Relaxed structures from a DFT study of one Mg atom on free-standing monolayer 1T-TiS2 with two S vacancies, one in each face and as close as they can be

They can include metastable forms and reference structures, such as a clean host or a free molecule. Learned potentials proposed many of the starting structures, and made any amorphous part.

A slab (MgS30Ti16, net moment 4 μB), relaxed in r2SCAN+rVV10:
47
Lattice="13.645 0 0 -6.8225 11.8169 0 0 0 17" pbc="T T F"
S 10.965 2.593 6.447
S 4.385 2.538 6.5
S 0.855 2.386 6.644
S 7.672 2.496 6.56
S -0.841 5.434 6.592
S 2.591 5.424 6.56
S 5.97 5.431 6.572
S 9.322 5.417 6.56
S 7.701 8.264 6.584
S -2.559 8.375 6.606
S 0.842 8.362 6.591
S 4.236 8.373 6.648
S -0.873 11.338 6.573
S 2.632 11.268 6.648
S -4.496 11.357 6.807
Ti 2.862 1.646 7.844
Ti -1.051 1.955 7.825
Ti 9.247 1.461 7.902
Ti -2.616 4.574 7.939
Ti 6.061 1.501 8.025
Ti 0.946 4.481 7.977
Ti 7.554 4.503 8.042
Ti 9.462 7.239 8.026
Ti 2.475 7.275 8.017
Ti -0.853 7.398 7.963
Ti 0.734 10.326 7.996
Ti -2.491 10.351 8.02
Ti 4.337 4.529 8.057
Ti 5.927 7.336 8.073
Ti 7.913 9.895 8.082
Ti 3.982 10.074 8.178
S 11.363 0.466 9.215
S 6.001 9.489 9.331
S 4.231 0.536 9.391
S 7.717 0.483 9.434
S 2.562 3.394 9.39
S 9.337 3.453 9.448
S 0.831 6.391 9.443
S -0.876 9.34 9.447
S 5.964 3.444 9.456
S -0.842 3.553 9.489
S -2.525 6.401 9.467
S 4.227 6.403 9.496
S 7.674 6.383 9.466
S -4.174 9.246 9.526
S 2.431 9.274 9.54
Mg 11.053 2.372 10.553

A slab (MgS30Ti16, net moment 2 μB), relaxed in r2SCAN+rVV10:
47
Lattice="13.645 0 0 -6.8225 11.8169 0 0 0 17" pbc="T T F"
S 7.71 8.191 6.745
S 4.39 2.527 6.774
S 2.574 5.401 6.847
S -0.833 11.378 6.843
S 0.753 2.369 6.943
S 7.736 2.462 6.938
S -0.883 5.418 6.912
S 6.001 5.392 6.888
S 9.363 5.35 6.895
S -2.564 8.342 6.879
S 0.826 8.368 6.881
S 4.226 8.418 6.908
S -4.335 11.34 6.857
S 11.074 2.497 6.958
S 2.59 11.318 6.957
Ti 2.712 1.643 8.016
Ti -5.725 9.974 8.105
Ti 5.931 7.363 8.245
Ti -2.46 10.329 8.201
Ti 6.036 1.524 8.298
Ti 0.889 4.513 8.284
Ti 4.317 4.496 8.304
Ti 2.481 7.294 8.274
Ti 9.405 7.252 8.307
Ti -0.87 7.389 8.276
Ti 0.742 10.33 8.292
Ti 9.357 1.457 8.397
Ti -0.971 1.842 8.419
Ti 7.68 4.425 8.402
Ti -2.624 4.549 8.373
Ti 3.959 10.169 8.466
S 6.056 9.539 9.455
S 11.252 0.433 9.629
S 2.542 3.371 9.644
S 4.19 0.507 9.673
S 5.94 3.443 9.744
S 0.83 6.404 9.733
S 4.257 6.414 9.707
S 7.642 6.427 9.725
S -4.242 9.378 9.741
S -0.897 9.357 9.718
S 7.643 0.483 9.753
S 9.363 3.449 9.792
S -0.848 3.552 9.835
S -2.548 6.442 9.787
S 2.432 9.28 9.82
Mg -4.977 11.783 10.255

A slab (MgS30Ti16, net moment 2 μB), relaxed in r2SCAN+rVV10:
47
Lattice="13.645 0 0 -6.8225 11.8169 0 0 0 17" pbc="T T F"
S 4.33 2.498 6.826
S 11.004 2.53 6.79
S -0.856 5.437 6.843
S 2.615 5.415 6.839
S 9.335 5.385 6.823
S 7.696 8.261 6.786
S -2.543 8.359 6.839
S -0.827 11.377 6.833
S 0.837 2.402 6.876
S 7.665 2.474 6.885
S 5.982 5.395 6.886
S 0.861 8.379 6.862
S 4.274 8.436 6.944
S -4.329 11.344 6.878
S 2.619 11.303 6.939
Ti 2.737 1.585 8.144
Ti -0.969 1.911 8.194
Ti 0.902 4.522 8.231
Ti -0.861 7.391 8.224
Ti -5.665 10.015 8.189
Ti -2.467 10.347 8.225
Ti 6.023 1.488 8.337
Ti 9.331 1.517 8.254
Ti 4.299 4.478 8.341
Ti 11.012 4.552 8.261
Ti 2.498 7.302 8.274
Ti 5.97 7.312 8.262
Ti 9.442 7.26 8.258
Ti 0.744 10.337 8.27
Ti 7.663 4.425 8.358
Ti 3.966 10.172 8.478
S 11.242 0.506 9.576
S 6.058 9.493 9.574
S 4.2 0.501 9.66
S 7.678 0.499 9.716
S 2.531 3.393 9.658
S 9.384 3.444 9.705
S -0.847 3.529 9.719
S -2.531 6.422 9.72
S 0.827 6.4 9.7
S 4.266 6.408 9.723
S 7.675 6.404 9.707
S -4.196 9.321 9.713
S -0.873 9.346 9.697
S 5.966 3.445 9.752
S 2.437 9.291 9.822
Mg 6.732 11.77 10.214

A slab (MgS30Ti16), relaxed in r2SCAN+rVV10:
47
Lattice="13.645 0 0 -6.8225 11.8169 0 0 0 17" pbc="T T F"
S 10.8 2.717 6.869
S 7.75 7.992 6.865
S 9.287 5.365 7.022
S 4.343 2.51 7.111
S 7.579 2.473 7.062
S 5.929 5.328 7.063
S 0.825 8.357 7.125
S 4.244 8.382 7.073
S 2.559 11.304 7.07
S -0.826 5.414 7.189
S 2.523 5.35 7.168
S -2.55 8.396 7.19
S -0.93 11.329 7.165
S 0.736 2.173 7.575
S -4.572 11.375 7.568
Ti 9.252 1.529 8.383
Ti 12.297 2.282 8.441
Ti 5.948 7.243 8.387
Ti 8.123 9.514 8.426
Ti 10.931 4.657 8.546
Ti 9.493 7.14 8.55
Ti 2.501 7.314 8.506
Ti 3.972 10.174 8.516
Ti 0.758 10.331 8.506
Ti 6.085 1.472 8.615
Ti 2.921 1.69 8.577
Ti 7.661 4.423 8.561
Ti 4.315 4.534 8.616
Ti -0.864 7.383 8.56
Ti 0.862 4.562 8.714
Ti -2.443 10.288 8.712
Mg 0.178 0.104 9.172
S 11.39 0.521 9.607
S 6.15 9.604 9.602
S 9.344 3.418 9.909
S 7.628 6.386 9.912
S 4.269 0.514 10.048
S 7.754 0.483 9.956
S 5.987 3.457 9.992
S 0.867 6.474 10.045
S 4.291 6.477 9.956
S -0.786 9.336 10.045
S 2.527 9.34 9.983
S 2.577 3.445 10.051
S -0.972 3.699 10.135
S -2.492 6.443 10.067
S -4.111 9.133 10.127

A slab (MgS30Ti16, net moment 2 μB), relaxed in r2SCAN+rVV10:
47
Lattice="13.645 0 0 -6.8225 11.8169 0 0 0 17" pbc="T T F"
Mg 5.171 10.849 6.704
S 4.403 2.541 7.145
S 11.013 2.461 7.197
S -0.84 5.416 7.199
S 9.35 5.396 7.183
S 7.629 8.308 7.192
S -2.557 8.386 7.201
S 7.714 2.463 7.26
S 2.582 5.442 7.251
S 5.994 5.446 7.261
S 0.891 8.394 7.26
S -0.817 11.328 7.254
S 0.794 2.289 7.392
S 4.303 8.51 7.402
S 2.704 11.289 7.398
S -4.446 11.362 7.392
Ti 2.854 1.654 8.475
Ti 0.874 4.435 8.63
Ti -2.604 4.542 8.627
Ti -4.199 7.292 8.623
Ti -0.872 7.377 8.572
Ti -2.562 10.365 8.63
Ti 6.087 1.493 8.696
Ti 12.542 1.755 8.662
Ti 7.694 4.432 8.697
Ti 4.336 4.525 8.691
Ti 2.484 7.329 8.704
Ti 7.771 9.985 8.657
Ti 0.769 10.306 8.707
Ti 9.303 1.503 8.764
Ti 5.952 7.296 8.766
Ti 4.076 10.233 9.176
S 4.22 0.526 10.021
S 2.565 3.399 10.02
S 7.659 0.462 10.144
S -0.881 3.514 10.086
S 5.988 3.458 10.093
S 9.388 3.491 10.099
S -2.527 6.431 10.068
S 0.798 6.372 10.06
S 4.226 6.409 10.139
S 7.72 6.39 10.093
S -4.226 9.31 10.079
S -0.912 9.344 10.059
S 11.187 0.547 10.151
S 6.064 9.42 10.152
S 2.38 9.262 10.296
